Relaxed surfaces of Nb2O5 (C2/m)

Miller indices refer to the conventional cell with roughly a = 29.0 Å, b = 3.8 Å, c = 17.9 Å, beta = 125.1°. A slab's termination, or an adsorbate's site, needn't be the most stable one. Unless it was free, the lattice is the bulk crystal's, which may come from another functional.

A (001) slab (32 Nb and 80 O atoms), relaxed in r2SCAN with the first 30 atoms held:
112
Lattice="7.5994 0 0 -1.8999 14.3761 0 0 0 27.6776" pbc="T T F"
O 1.896 5.233 6.326
O 5.697 5.234 6.326
O -0.003 7.227 6.283
O 3.797 7.226 6.281
O -0.004 11.345 6.282
O 3.796 11.346 6.281
O 1.897 13.339 6.326
O 5.698 13.339 6.326
O 1.897 1.254 6.365
O 5.697 1.254 6.365
O -0.003 2.942 6.364
O 3.797 2.942 6.364
O 1.897 9.286 6.502
O 5.696 9.286 6.501
Nb -0.002 0.698 6.791
Nb 3.798 0.699 6.791
Nb 1.897 3.498 6.791
Nb 5.697 3.498 6.791
Nb 1.901 7.38 6.782
Nb 5.7 7.379 6.782
Nb 1.89 11.193 6.782
Nb 5.69 11.193 6.782
O 1.903 7.236 8.537
O 5.7 7.238 8.537
O 1.89 11.335 8.537
O 5.688 11.335 8.538
O -0.002 0.748 8.558
O 3.798 0.747 8.558
O 1.898 3.449 8.557
O 5.698 3.449 8.557
O 1.899 1.212 10.528
O 5.698 1.212 10.528
O -0.003 2.984 10.528
O 3.797 2.984 10.528
O 0.015 7.196 10.498
O 3.815 7.192 10.493
O 1.899 9.286 10.488
O 5.695 9.287 10.49
O -0.022 11.377 10.498
O 3.778 11.38 10.493
O 1.895 5.288 10.631
O 5.697 5.288 10.63
O 1.899 13.285 10.63
O 5.701 13.285 10.631
Nb 0.001 0.677 10.698
Nb 3.8 0.677 10.697
Nb 1.897 3.52 10.697
Nb 5.697 3.52 10.697
Nb 1.992 7.404 10.687
Nb 5.79 7.404 10.687
Nb 1.803 11.168 10.687
Nb 5.601 11.169 10.686
O -0.002 0.883 12.589
O 3.798 0.883 12.588
O 1.896 3.315 12.589
O 5.699 3.314 12.588
O 1.925 7.376 12.589
O 5.712 7.374 12.588
O 1.878 11.197 12.589
O 5.665 11.198 12.589
Nb -0.004 0.677 14.48
Nb 3.796 0.677 14.48
Nb 1.892 3.521 14.48
Nb 5.692 3.52 14.48
O 1.892 5.289 14.547
O 5.69 5.288 14.547
Nb 1.988 7.404 14.49
Nb 5.787 7.405 14.49
Nb 1.799 11.169 14.49
Nb 5.598 11.169 14.49
O 1.896 13.285 14.547
O 5.694 13.285 14.547
O 1.897 1.212 14.649
O 5.697 1.213 14.65
O 3.795 2.984 14.649
O -0.004 2.985 14.65
O 0.012 7.192 14.676
O 3.812 7.197 14.688
O 1.889 9.286 14.69
O 5.698 9.287 14.688
O -0.023 11.381 14.677
O 3.776 11.376 14.688
O -0.001 0.746 16.619
O 3.798 0.749 16.62
O 1.9 3.449 16.62
O 5.696 3.449 16.62
O 1.895 7.237 16.641
O 5.703 7.237 16.64
O 1.886 11.337 16.64
O 5.694 11.336 16.64
Nb -0.002 0.698 18.386
Nb 3.798 0.699 18.386
Nb 1.898 3.497 18.386
Nb 5.697 3.498 18.386
Nb 1.898 7.379 18.395
Nb 5.699 7.379 18.395
Nb 1.892 11.193 18.395
Nb 5.693 11.193 18.395
O 1.897 9.286 18.675
O 5.695 9.286 18.676
O 1.897 1.254 18.813
O 5.698 1.254 18.813
O -0.003 2.943 18.812
O 3.798 2.942 18.814
O 1.896 5.233 18.852
O 5.696 5.233 18.851
O -0.004 7.227 18.899
O 3.796 7.226 18.894
O -0.004 11.344 18.899
O 3.796 11.346 18.894
O 1.897 13.34 18.851
O 5.698 13.339 18.852
